Relaxed surfaces of LaTa7O19 (P-6c2)

Miller indices refer to the conventional cell with roughly a = 6.2 Å, c = 20.0 Å. A slab's termination, or an adsorbate's site, needn't be the most stable one. Unless it was free, the lattice is the bulk crystal's, which may come from another functional.

A (0001) slab (4 La, 76 O and 28 Ta atoms), relaxed in r2SCAN:
108
Lattice="6.2429 0 0 0 10.813 0 0 0 35.6686" pbc="T T F"
O 5.29 9.437 7.644
O 1.779 10.761 7.686
O 2.447 6.578 7.831
O 6.164 3.58 9.033
Ta 5.266 9.037 9.303
O 4.727 6.989 9.412
Ta 2.371 7.193 9.447
O 3.234 9.021 9.415
Ta 2.076 10.699 9.366
O 3.896 0.776 9.472
O 3.844 3.422 9.469
O 0.849 8.418 9.552
O 1.439 1.922 9.674
Ta 5.433 1.817 9.758
Ta 5.067 5.144 9.815
O 0.791 5.605 9.751
O 0.013 -0.001 9.94
Ta 1.861 3.842 9.855
O 3.087 5.445 10.354
O 5.477 2.141 11.572
O 4.814 9.214 11.649
O 1.574 3.714 11.67
O 5.269 4.896 11.653
O 2.486 7.536 11.728
O 2.175 10.37 11.667
Ta 3.182 9.063 12.601
La 0.069 10.692 12.732
La 3.043 5.549 12.852
Ta 6.179 3.597 13.003
O 0.557 2.069 13.915
O 4.567 3.83 13.943
O 0.945 4.893 13.937
O 3.773 7.526 13.979
O 1.532 9.238 13.965
O 4.149 10.313 13.961
O 3.108 5.417 15.474
O 6.236 10.805 15.506
Ta 4.185 10.736 15.843
O 2.357 0.566 15.852
O 4.666 1.842 15.906
O 2.297 3.213 15.935
O 5.442 5.804 15.932
O 1.542 7.175 15.883
Ta 4.03 7.249 15.88
O 5.526 8.463 15.877
Ta 1.144 9.088 15.852
Ta 0.817 1.786 16.018
Ta 4.227 3.808 16.047
O 6.222 3.596 16.138
Ta 1.143 5.215 16.056
O 3.134 9.036 16.176
O 0.64 1.585 17.847
O 3.762 6.991 17.821
O 1.041 9.464 17.792
O 4.532 10.601 17.791
O 4.163 4.058 17.876
O 1.41 5.194 17.878
O 0.012 3.63 19.492
O 3.101 9.002 19.531
Ta 1.106 9.215 19.622
Ta 4.264 10.621 19.613
O 2.32 0.398 19.736
Ta 3.938 7.193 19.651
O 5.418 8.619 19.733
Ta 0.909 1.843 19.789
O 4.663 1.769 19.785
O 2.405 3.056 19.791
Ta 4.265 3.682 19.817
Ta 1.064 5.329 19.826
O 5.478 5.973 19.816
O 1.545 7.248 19.763
O 6.229 0.01 20.195
O 3.115 5.399 20.163
O 0.652 2.119 21.69
O 4.654 3.832 21.704
O 1.027 4.906 21.708
O 1.446 9.236 21.725
O 4.066 10.299 21.732
O 3.679 7.475 21.753
Ta 3.058 9.003 22.665
La 6.165 0.142 22.817
La 3.191 5.286 22.937
Ta 0.061 3.657 23.067
O 5.607 2.129 23.941
O 1.693 3.808 24.02
O 5.297 4.963 24.002
O 4.696 9.121 23.998
O 2.147 10.302 24.016
O 2.355 7.548 24.097
O 6.209 0.039 25.315
O 3.135 5.406 25.728
Ta 4.982 9.248 25.814
O 3.913 0.199 25.917
Ta 2.312 7.223 25.91
Ta 1.945 10.55 25.853
O 4.56 7.329 25.994
O 3.971 3.012 26.116
Ta 5.493 1.786 26.222
O 0.775 6.182 26.197
O 0.723 8.828 26.2
O 1.606 1.582 26.257
O 0.112 3.615 26.253
Ta 5.198 5.293 26.302
Ta 2.145 3.63 26.365
O 3.042 8.986 26.635
O 5.568 1.171 27.838
O 2.168 4.03 28.025
O 4.9 5.355 27.983

A (10-12) slab (6 La, 114 O and 42 Ta atoms), relaxed in r2SCAN with the first 72 atoms held:
162
Lattice="6.2429 0 0 0 22.7611 0 0 0 30.4516" pbc="T T F"
O 4.802 1.729 12.203
O 4.562 13.109 12.203
O 0.769 3.759 12.499
O 2.352 15.139 12.499
Ta 1.129 10.775 12.577
Ta 1.993 22.155 12.577
O 3.121 10.919 12.807
O 0 22.299 12.807
Ta 5.131 3.42 13.018
Ta 4.234 14.801 13.018
O 3.121 3.905 13.117
O 3.725 8.255 13.077
O 5.477 10.442 13.086
O 0 15.285 13.117
O 5.639 19.636 13.077
O 3.887 21.822 13.086
O 2.082 1.201 13.181
O 1.039 12.581 13.181
O 5.244 4.98 14.298
O 1.535 9.809 14.259
Ta 4.002 9.859 14.273
O 4.121 16.36 14.298
O 1.587 21.189 14.259
Ta 5.362 21.24 14.273
O 0 2.425 14.366
Ta 1.993 2.696 14.36
La 3.121 6.244 14.379
O 3.121 13.805 14.366
Ta 1.129 14.076 14.36
La 0 17.624 14.379
O 3.887 2.453 14.917
O 5.477 13.834 14.917
O 1.603 4.483 15.217
O 1.519 15.864 15.217
O 5.601 0.015 15.376
O 0.999 7.006 15.391
O 5.473 9.179 15.425
O 3.763 11.396 15.376
O 2.122 18.386 15.391
O 3.891 20.559 15.425
O 3.121 8.583 15.642
O 0 19.963 15.642
Ta 0 5.388 15.965
Ta 1.112 8.931 15.993
Ta 3.121 16.768 15.965
Ta 2.009 20.311 15.993
O 1.587 1.82 16.09
Ta 5.362 1.781 16.055
O 1.535 13.201 16.09
Ta 4.002 13.161 16.055
O 4.64 6.509 16.311
O 4.724 17.89 16.311
O 5.639 3.661 16.74
O 3.725 15.041 16.74
O 1.44 10.541 16.96
O 1.681 21.921 16.96
O 3.891 1.19 17.257
Ta 4.25 8.206 17.335
O 5.473 12.571 17.257
Ta 5.114 19.587 17.335
O 0 8.35 17.565
O 3.121 19.731 17.565
Ta 2.009 0.852 17.775
O 0.603 5.687 17.834
O 2.356 7.873 17.843
Ta 1.112 12.233 17.775
O 2.518 17.067 17.834
O 0.765 19.254 17.843
O 0 1.336 17.874
O 4.161 10.013 17.938
O 3.121 12.717 17.874
O 5.204 21.393 17.938
O 3.221 1.829 7.629
O 6.144 13.209 7.629
O 0.407 1.368 7.905
O 2.714 12.749 7.905
Ta 4.937 2.193 8.185
O 5.302 4.036 8.235
Ta 4.428 13.574 8.185
O 4.062 15.417 8.235
O 0.683 10.767 8.379
O 2.439 22.148 8.379
Ta 1.882 0.976 9.103
Ta 1.24 12.357 9.103
O 3.137 4.979 9.496
O 2.161 7.807 9.502
O 6.227 16.36 9.496
O 0.96 19.187 9.502
La 0.183 8.971 9.673
La 2.938 20.351 9.673
O 4.708 1.417 9.774
Ta 5 5.217 9.766
O 4.656 12.798 9.774
Ta 4.364 16.597 9.766
O 4.827 7.089 10.094
O 4.537 18.469 10.094
O 2.192 2.6 10.261
O 0.636 5.072 10.26
O 0.929 13.98 10.261
O 2.485 16.453 10.26
O 0.596 0.298 10.447
O 2.525 11.678 10.447
O 4.236 9.562 10.673
O 5.128 20.943 10.673
O 0.052 11.235 10.882
O 3.069 22.615 10.882
Ta 2.171 4.32 11.096
Ta 3.112 7.935 11.057
Ta 0.951 15.701 11.096
Ta 0.009 19.316 11.057
Ta 5.057 0.081 11.286
O 4.638 4.282 11.333
Ta 4.307 11.462 11.286
O 4.727 15.663 11.333
O 1.553 9.082 11.619
O 1.568 20.463 11.619
O 2.647 6.214 11.868
O 0.474 17.594 11.868
Ta 5.062 0.192 19.012
O 2.173 2.53 18.956
Ta 4.303 11.572 19.012
O 0.948 13.91 18.956
Ta 0.855 7.273 19.065
O 4.696 7.352 19.065
Ta 2.266 18.653 19.065
O 4.668 18.733 19.065
La 0.02 3.744 19.327
O 0.025 11.309 19.26
La 3.101 15.124 19.327
O 3.096 22.689 19.26
O 2.412 11.376 19.781
O 0.709 22.757 19.781
O 4.768 1.887 20.016
O 2.421 6.484 20.003
O 4.596 13.268 20.016
O 0.7 17.865 20.003
O 0.871 8.872 20.254
O 2.251 20.252 20.254
O 6.14 5.994 20.372
O 4.437 10.047 20.379
O 3.224 17.374 20.372
O 4.927 21.427 20.379
Ta 4.194 6.309 20.587
Ta 5.17 17.69 20.587
Ta 2.935 2.694 20.667
O 4.091 4.367 20.694
Ta 0.186 14.074 20.667
O 5.273 15.748 20.694
Ta 1.084 10.652 21.004
Ta 2.037 22.033 21.004
O 1.454 3.591 21.208
O 1.668 14.972 21.208
O 2.607 1.064 21.589
O 0.514 12.444 21.589
O 4.203 7.559 22.033
Ta 4.274 9.477 22.04
O 5.161 18.94 22.033
Ta 5.091 20.858 22.04
O 2.554 10.28 22.276
O 0.568 21.66 22.276
O 5.922 10.101 22.561
O 3.443 21.482 22.561

A (11-22) slab (8 La, 152 O and 56 Ta atoms), relaxed in r2SCAN with the first 96 atoms held:
216
Lattice="10.813 0 0 0 20.979 0 0 0 28.9582" pbc="T T F"
O 3.604 4.488 11.987
Ta 3.738 11.285 12.018
Ta 10.67 11.29 12.003
O 9.011 14.978 11.987
O 2.102 6.783 12.07
O 6.977 13.221 12.112
O 0 5.165 12.198
O 5.407 15.655 12.198
O 1.8 0.61 12.44
O 1.8 11.115 12.391
O 10.285 19.589 12.378
O 4.066 13.103 12.491
Ta 3.738 0.538 12.843
O 5.881 4.534 12.807
O 8.539 4.535 12.803
O 7.509 19.471 12.756
Ta 10.67 0.534 12.859
O 10.583 12.983 12.874
Ta 7.218 14.941 12.898
La 0 7.703 12.989
Ta 3.604 7.703 12.989
La 5.407 18.192 12.989
Ta 9.011 18.192 12.989
Ta 7.218 0.465 13.08
O 10.583 2.422 13.104
Ta 3.738 14.867 13.135
Ta 10.67 14.872 13.119
O 5.881 10.872 13.171
O 8.539 10.871 13.175
O 7.509 16.914 13.223
O 4.066 2.303 13.487
O 1.8 14.795 13.538
O 1.8 4.291 13.587
O 10.285 16.796 13.6
O 0 10.241 13.78
O 5.407 20.73 13.78
O 6.977 2.185 13.866
O 2.102 8.622 13.908
O 9.011 0.428 13.991
Ta 3.738 4.121 13.96
Ta 10.67 4.116 13.975
O 3.604 10.917 13.991
O 3.833 16.641 14.096
Ta 7.218 4.047 14.197
O 3.833 6.127 14.177
O 4.878 8.505 14.286
O 5.881 14.552 14.318
O 8.539 14.551 14.322
O 0.474 20.904 14.64
O 3.133 20.905 14.636
O 10.285 5.972 14.673
O 9.239 8.35 14.782
Ta 1.812 10.43 14.761
O 9.239 18.815 14.862
O 9.011 3.559 14.967
Ta 5.263 10.361 14.983
Ta 9.145 10.356 14.998
O 3.604 14.049 14.967
O 7.509 5.854 15.05
O 1.571 12.292 15.092
O 5.407 4.236 15.178
O 0 14.726 15.178
O 7.206 10.186 15.371
O 4.878 18.66 15.358
O 7.206 20.661 15.42
O 9.472 12.174 15.471
O 2.102 18.542 15.736
O 0.474 3.605 15.787
O 3.133 3.606 15.783
Ta 5.263 20.584 15.839
Ta 9.145 20.589 15.823
O 5.177 12.055 15.854
Ta 1.812 14.012 15.878
La 5.407 6.774 15.969
Ta 9.011 6.774 15.969
La 0 17.264 15.969
Ta 3.604 17.264 15.969
O 5.177 1.493 16.084
Ta 5.263 13.943 16.099
Ta 9.145 13.938 16.115
Ta 1.812 20.515 16.06
O 0.474 9.943 16.151
O 3.133 9.942 16.155
O 2.102 15.985 16.203
O 9.472 1.374 16.467
O 7.206 13.867 16.518
O 7.206 3.362 16.567
O 4.878 15.867 16.581
O 1.571 1.256 16.847
O 5.407 9.312 16.76
O 0 19.801 16.76
Ta 9.145 3.192 16.94
O 7.509 7.694 16.888
Ta 5.263 3.187 16.955
O 9.011 9.989 16.971
O 3.604 20.478 16.971
O 0.027 12.242 7.775
O 3.257 12.399 7.798
O 5.103 10.395 8.338
O 7.429 12.172 8.563
O 3.465 1.741 8.697
O 0.225 1.703 8.752
Ta 1.579 12.526 8.779
O 9.366 10.104 8.875
O 3.491 16.049 8.921
O 7.409 7.975 9.017
Ta 4.764 12.068 8.975
Ta 9.168 12.082 8.99
O 1.534 14.326 8.989
O 9.178 20.669 9.031
O 10.699 16.599 9.173
O 4.863 20.416 9.346
O 7.139 1.456 9.405
O 9.367 14.073 9.371
O 5.195 13.978 9.479
O 2.076 20.413 9.633
Ta 1.867 1.571 9.687
O 0.596 5.706 9.71
Ta 9.161 1.358 9.818
Ta 5.254 1.434 9.857
O 3.617 5.622 9.885
La 5.389 8.64 9.887
Ta 1.65 16.056 9.894
Ta 8.752 8.719 10.022
La 10.703 19.3 9.991
O 5.289 3.318 10.124
O 9.227 3.425 10.132
O 3.122 11.813 10.127
Ta 4.872 15.751 10.129
O 7.238 15.896 10.071
O 2.085 17.91 10.082
Ta 3.603 19.334 10.14
Ta 9.108 15.745 10.181
O 0.504 11.907 10.262
O 4.846 17.742 10.435
O 1.728 3.259 10.521
O 7.168 5.35 10.642
Ta 1.889 5.175 10.805
O 5.424 11.358 10.761
O 10.801 0.691 10.865
O 9.318 7.052 10.872
O 8.916 11.844 10.911
O 3.581 1.216 11.014
Ta 5.176 5.017 10.998
Ta 9.03 5.047 11.017
O 7.366 9.544 11.042
O 9.23 17.569 11.142
O 3.181 15.467 11.259
O 10.198 9.496 11.382
O 0.523 15.488 11.36
O 5.831 0.799 11.674
O 8.523 0.92 11.666
O 4.942 6.993 11.687
O 3.861 9.343 11.763
Ta 7.198 11.357 11.91
O 3.751 19.627 11.976
Ta 1.791 3.12 17.048
O 9.157 15.829 16.982
O 9.267 5.134 17.195
O 10.349 7.484 17.271
O 3.116 13.557 17.292
O 0.425 13.678 17.285
O 4.791 4.98 17.576
O 5.929 19.968 17.598
O 8.588 19.988 17.699
O 3.823 17.887 17.816
O 1.96 4.933 17.916
Ta 3.624 9.43 17.941
O 8.988 13.261 17.945
O 3.509 2.633 18.047
Ta 10.582 9.46 17.961
O 3.912 7.425 18.086
O 5.394 13.786 18.093
O 0.018 3.119 18.197
Ta 7.296 9.302 18.154
O 1.762 9.127 18.316
O 7.135 11.218 18.437
O 10.252 17.714 18.523
O 5.911 2.57 18.696
O 8.529 2.664 18.831
O 3.821 11.052 18.826
O 10.696 11.159 18.835
Ta 9.01 16.122 18.818
Ta 3.702 19.711 18.778
Ta 10.278 19.705 18.829
Ta 3.346 5.758 18.936
O 7.492 17.546 18.877
O 1.832 19.56 18.887
La 5.296 16.156 18.967
La 10.796 5.837 19.071
O 9.023 8.855 19.074
Ta 10.661 13.043 19.101
Ta 3.754 13.119 19.141
Ta 7.056 19.4 19.064
O 6.003 8.771 19.248
Ta 7.274 12.905 19.271
O 7.483 15.043 19.325
O 10.601 0.499 19.479
O 3.96 0.404 19.587
O 1.732 13.021 19.553
O 10.269 15.04 19.612
O 5.293 18.857 19.785
O 2.002 6.502 19.941
O 3.772 14.787 19.928
O 6.941 0.15 19.969
Ta 3.761 2.395 19.968
Ta 10.171 2.409 19.983
O 8.897 19.407 20.037
O 3.96 4.373 20.084
Ta 6.986 1.951 20.179
O 5.631 12.774 20.206
O 8.871 12.736 20.261
O 2.022 2.305 20.395
O 10.509 4.082 20.62
O 8.663 2.078 21.16
O 5.433 2.235 21.184

A (10-10) slab (4 La, 76 O and 28 Ta atoms), relaxed in r2SCAN with the first 38 atoms held:
108
Lattice="6.2429 0 0 0 20.0286 0 0 0 25.3566" pbc="T T F"
O 3.887 3.08 10.568
O 3.887 6.935 10.568
O 2.356 13.094 10.568
O 2.356 16.949 10.568
O 5.639 1.151 11.598
O 5.639 8.863 11.598
O 0.603 11.166 11.598
O 0.603 18.877 11.598
O 1.587 3.08 11.901
Ta 5.362 3.131 11.889
O 1.587 6.935 11.901
Ta 5.362 6.883 11.889
Ta 0.88 13.145 11.889
O 4.656 13.094 11.901
Ta 0.88 16.898 11.889
O 4.656 16.949 11.901
O 5.601 5.007 12.13
O 0.642 15.021 12.13
O 3.891 3.08 13.227
O 3.891 6.935 13.227
O 2.352 13.094 13.227
O 2.352 16.949 13.227
La 0 0 13.701
O 0 2.658 13.701
O 0 7.356 13.701
La 0 10.014 13.701
O 0 12.672 13.701
O 0 17.371 13.701
Ta 2.009 3.131 13.844
Ta 2.009 6.883 13.844
Ta 4.234 13.145 13.844
Ta 4.234 16.898 13.844
O 1.681 5.007 13.93
O 4.562 15.021 13.93
O 2.122 1.151 14.229
O 2.122 8.863 14.229
O 4.121 11.166 14.229
O 4.121 18.877 14.229
O 5.851 2.898 6.967
O 5.851 7.116 6.967
O 0.392 12.912 6.967
O 0.392 17.131 6.967
O 3.003 2.587 8.261
O 3.003 7.428 8.261
O 3.24 12.601 8.261
O 3.24 17.442 8.261
La 3.121 0 8.406
Ta 4.948 3.134 8.426
O 4.629 5.007 8.417
Ta 4.948 6.881 8.426
La 3.121 10.014 8.406
Ta 1.295 13.148 8.426
O 1.613 15.021 8.417
Ta 1.295 16.895 8.426
O 5.186 1.076 8.866
O 5.186 8.938 8.866
O 1.057 11.09 8.866
O 1.057 18.953 8.866
O 2.053 5.007 9.588
O 4.19 15.021 9.588
O 1.641 1.144 9.93
Ta 2.053 3.12 9.925
Ta 2.053 6.894 9.925
O 1.641 8.87 9.93
O 4.602 11.158 9.93
Ta 4.19 13.135 9.925
Ta 4.19 16.908 9.925
O 4.602 18.885 9.93
O 0.033 3.302 9.957
O 0.033 6.712 9.957
O 6.21 13.317 9.957
O 6.21 16.726 9.957
Ta 0 0 10.054
Ta 0 10.014 10.054
O 5.304 5.007 15.099
O 0.939 15.021 15.099
O 4.717 1.187 15.37
Ta 5.255 3.133 15.443
O 3.184 3.56 15.432
O 3.184 6.454 15.432
Ta 5.255 6.881 15.443
O 4.717 8.827 15.37
O 1.526 11.202 15.37
Ta 0.988 13.148 15.443
O 3.058 13.575 15.432
O 3.058 16.468 15.432
Ta 0.988 16.895 15.443
O 1.526 18.841 15.37
Ta 3.121 0 15.628
Ta 3.121 10.014 15.628
O 0.811 3.12 16.111
O 0.811 6.894 16.111
O 5.432 13.134 16.111
O 5.432 16.909 16.111
O 2.532 1.274 17.036
O 2.532 8.74 17.036
O 3.711 11.288 17.036
O 3.711 18.754 17.036
Ta 2.627 3.199 17.154
Ta 2.627 6.815 17.154
Ta 3.615 13.214 17.154
Ta 3.615 16.829 17.154
O 4.506 3.171 17.345
O 4.506 6.843 17.345
O 1.737 13.186 17.345
O 1.737 16.857 17.345
O 2.265 5.007 17.89
O 3.978 15.021 17.89

A (11-20) slab (8 La, 152 O and 56 Ta atoms), relaxed in r2SCAN with the first 98 atoms held:
216
Lattice="10.813 0 0 0 20.0286 0 0 0 29.7164" pbc="T T F"
Ta 3.738 3.131 12.169
Ta 10.67 3.131 12.185
Ta 3.738 6.883 12.169
Ta 10.67 6.883 12.185
O 10.285 1.151 12.298
O 4.066 5.007 12.258
O 10.285 8.863 12.298
Ta 7.218 3.131 12.417
Ta 7.218 6.883 12.417
O 0.474 13.094 12.528
O 3.133 13.094 12.532
O 0.474 16.949 12.528
O 3.133 16.949 12.532
O 7.509 1.151 12.694
O 6.977 5.007 12.656
O 7.509 8.863 12.694
La 5.407 0 13.297
Ta 9.011 0 13.297
O 5.407 2.658 13.297
O 9.011 3.367 13.297
O 9.011 6.647 13.297
O 5.407 7.356 13.297
La 5.407 10.014 13.297
Ta 9.011 10.014 13.297
O 5.407 12.672 13.297
O 9.011 13.381 13.297
O 9.011 16.662 13.297
O 5.407 17.371 13.297
O 7.509 11.166 13.901
O 6.977 15.021 13.939
O 7.509 18.877 13.901
O 0.474 3.08 14.067
O 3.133 3.08 14.063
O 0.474 6.935 14.067
O 3.133 6.935 14.063
Ta 7.218 13.145 14.178
Ta 7.218 16.898 14.178
O 10.285 11.166 14.297
O 4.066 15.021 14.337
O 10.285 18.877 14.297
Ta 3.738 13.145 14.426
Ta 10.67 13.145 14.41
Ta 3.738 16.898 14.426
Ta 10.67 16.898 14.41
O 10.583 15.021 14.738
O 3.833 11.166 14.816
O 1.8 13.094 14.832
O 1.8 16.949 14.832
O 3.833 18.877 14.816
O 9.239 1.151 14.9
O 7.206 3.08 14.884
O 7.206 6.935 14.884
O 9.239 8.863 14.9
O 5.177 5.007 14.978
Ta 5.263 3.131 15.307
Ta 9.145 3.131 15.29
Ta 5.263 6.883 15.307
Ta 9.145 6.883 15.29
O 4.878 1.151 15.42
O 9.472 5.007 15.38
O 4.878 8.863 15.42
Ta 1.812 3.131 15.538
Ta 1.812 6.883 15.538
O 5.881 13.094 15.649
O 5.881 16.949 15.649
O 8.539 13.094 15.653
O 8.539 16.949 15.653
O 2.102 1.151 15.815
O 1.571 5.007 15.777
O 2.102 8.863 15.815
La 0 0 16.419
Ta 3.604 0 16.419
O 0 2.658 16.419
O 3.604 3.367 16.419
O 3.604 6.647 16.419
O 0 7.356 16.419
La 0 10.014 16.419
Ta 3.604 10.014 16.419
O 0 12.672 16.419
O 3.604 13.381 16.419
O 3.604 16.662 16.419
O 0 17.371 16.419
O 2.102 11.166 17.022
O 2.102 18.877 17.022
O 1.571 15.021 17.061
O 5.881 3.08 17.188
O 8.539 3.08 17.184
O 5.881 6.935 17.188
O 8.539 6.935 17.184
Ta 1.812 13.145 17.299
Ta 1.812 16.898 17.299
O 4.878 11.166 17.418
O 4.878 18.877 17.418
Ta 5.263 13.145 17.531
Ta 9.145 13.145 17.547
O 9.472 15.021 17.458
Ta 5.263 16.898 17.531
Ta 9.145 16.898 17.547
O 0.521 2.867 7.615
O 0.521 7.148 7.615
O 3.578 3.013 7.879
O 3.578 7.001 7.879
O 7.063 3.005 8.599
O 9.22 5.007 8.638
O 7.063 7.01 8.599
O 9.214 1.289 8.712
O 9.214 8.725 8.712
Ta 1.817 3.127 8.788
Ta 1.817 6.887 8.788
O 5.22 5.007 8.95
Ta 5.121 3.107 9.073
Ta 8.928 3.099 9.06
O 1.692 5.007 9.078
Ta 5.121 6.907 9.073
Ta 8.928 6.915 9.06
O 4.815 1.004 9.236
O 4.815 9.01 9.236
O 2.047 1.119 9.462
O 2.047 8.896 9.462
La 10.685 0.239 10.032
La 10.685 9.775 10.032
O 10.667 12.759 10.103
O 3.503 13.384 10.119
O 3.503 16.659 10.119
O 10.667 17.284 10.103
O 0.014 2.795 10.164
O 0.014 7.219 10.164
Ta 3.539 0.194 10.273
O 3.509 3.233 10.261
O 3.509 6.782 10.261
Ta 3.539 9.82 10.273
O 2.077 11.26 10.509
O 2.077 18.783 10.509
O 1.497 15.021 10.688
O 8.466 3.141 10.919
O 8.466 6.873 10.919
O 5.799 2.999 11.006
O 5.799 7.015 11.006
O 4.849 11.211 11.031
Ta 1.612 13.117 10.962
Ta 1.612 16.926 10.962
O 4.849 18.832 11.031
O 9.298 15.021 11.079
O 7.25 13.028 11.176
O 7.25 17.015 11.176
Ta 4.856 13.146 11.347
Ta 4.856 16.897 11.347
Ta 9.11 13.123 11.351
O 5.303 15.021 11.435
Ta 9.11 16.92 11.351
O 9.239 11.145 11.696
O 9.239 18.898 11.696
O 3.699 1.039 11.931
O 10.538 5.007 11.899
O 3.699 8.975 11.931
O 1.786 3.056 11.985
O 1.786 6.958 11.985
O 7.192 13.07 17.731
O 7.192 16.973 17.731
O 9.106 11.054 17.785
O 5.131 15.021 17.818
O 9.106 18.989 17.785
O 3.833 1.131 18.02
O 3.833 8.884 18.02
O 10.709 5.007 18.281
Ta 3.703 3.108 18.366
Ta 10.262 3.132 18.369
Ta 3.703 6.906 18.366
Ta 10.262 6.883 18.369
O 1.843 3.013 18.54
O 1.843 7.001 18.54
O 3.891 5.007 18.637
O 10.255 1.197 18.685
O 10.255 8.817 18.685
O 0.393 13.014 18.711
O 0.393 17.029 18.711
Ta 7.019 3.103 18.755
Ta 7.019 6.912 18.755
O 3.06 13.155 18.797
O 3.06 16.888 18.797
O 6.903 5.007 19.028
O 7.484 1.246 19.207
O 7.484 8.768 19.207
Ta 8.945 10.209 19.443
Ta 8.945 19.834 19.443
O 8.916 13.247 19.456
O 8.916 16.796 19.456
O 5.261 2.745 19.613
O 8.909 3.37 19.597
O 8.909 6.645 19.597
O 5.261 7.269 19.613
O 5.42 12.809 19.552
O 5.42 17.234 19.552
La 5.278 10.253 19.684
La 5.278 19.79 19.684
O 7.454 11.133 20.254
O 7.454 18.91 20.254
O 10.222 11.019 20.481
O 10.222 19.024 20.481
Ta 10.527 13.122 20.643
O 7.099 15.021 20.638
Ta 10.527 16.921 20.643
Ta 3.522 13.113 20.656
Ta 3.522 16.929 20.656
O 10.627 15.021 20.767
Ta 7.224 13.141 20.928
Ta 7.224 16.902 20.928
O 3.807 11.304 21.005
O 3.807 18.739 21.005
O 1.656 13.019 21.117
O 3.813 15.021 21.078
O 1.656 17.024 21.117
O 8.985 13.028 21.838
O 8.985 17.015 21.838
O 5.928 12.881 22.101
O 5.928 17.162 22.101
